Relaxed surfaces of Ir2SbZn2 (Pcca)

Miller indices refer to the conventional cell with roughly a = 5.7 Å, b = 6.2 Å, c = 9.1 Å. A slab's termination, or an adsorbate's site, needn't be the most stable one. Unless it was free, the lattice is the bulk crystal's, which may come from another functional.

A (010) slab (16 Ir, 8 Sb and 16 Zn atoms), relaxed in r2SCAN with the first 14 atoms held:
40
Lattice="5.5809 0 0 0 8.7103 0 0 0 26.6654" pbc="T T F"
Ir 1.395 1.896 11.573
Ir 4.186 2.459 11.573
Ir 1.395 6.251 11.573
Ir 4.186 6.815 11.573
Zn 5.297 0.5 12.782
Zn 0.284 3.855 12.782
Zn 3.075 4.855 12.782
Zn 2.506 8.21 12.782
Sb 2.79 2.178 13.884
Sb 0 6.533 13.884
Ir 1.395 0.187 14.935
Ir 4.186 4.168 14.935
Ir 1.395 4.542 14.935
Ir 4.186 8.523 14.935
Sb 2.79 2.178 7.308
Sb 0 6.533 7.308
Ir 1.494 0.003 8.284
Ir 1.296 4.359 8.284
Ir 4.087 4.352 8.284
Ir 4.284 8.707 8.284
Sb 0 2.178 9.138
Sb 2.79 6.533 9.138
Zn 3.07 0.461 10.399
Zn 2.511 3.894 10.399
Zn 5.301 4.816 10.399
Zn 0.28 8.249 10.399
Sb 0 2.178 16.135
Sb 2.79 6.533 16.135
Zn 2.846 0.845 16.876
Zn 2.735 3.51 16.876
Zn 5.526 5.2 16.876
Zn 0.055 7.866 16.876
Ir 1.338 2.178 18.501
Ir 4.243 2.177 18.501
Ir 1.453 6.533 18.501
Ir 4.128 6.532 18.501
Zn 2.781 0.02 19.227
Zn 2.8 4.335 19.227
Zn 0.01 4.375 19.227
Zn 5.571 8.69 19.227
